Relaxed crystal structures

LaIr3Zn2 (P6/mmm), relaxed in PBE:
{"group": "P6/mmm", "cell": {"a": 5.504, "c": 4.066}, "sites": [["La", "1a", 0, 0, 0], ["Zn", "2c", "1/3", "2/3", 0], ["Ir", "3g", 0.5, 0, 0.5]]}

LaMg2Ir3 (P6/mmm), relaxed in PBE:
{"group": "P6/mmm", "cell": {"a": 5.582, "c": 4.191}, "sites": [["La", "1a", 0, 0, 0], ["Mg", "2c", "1/3", "2/3", 0], ["Ir", "3g", 0.5, 0, 0.5]]}

AcIr3Cu2 (P6/mmm), relaxed in PBE:
{"group": "P6/mmm", "cell": {"a": 5.426, "c": 4.116}, "sites": [["Ac", "1a", 0, 0, 0], ["Cu", "2c", "1/3", "2/3", 0], ["Ir", "3g", 0.5, 0, 0.5]]}

AcIr3In2 (P6/mmm), relaxed in PBE:
{"group": "P6/mmm", "cell": {"a": 5.857, "c": 4.241}, "sites": [["Ac", "1a", 0, 0, 0], ["In", "2c", "1/3", "2/3", 0], ["Ir", "3g", 0.5, 0, 0.5]]}
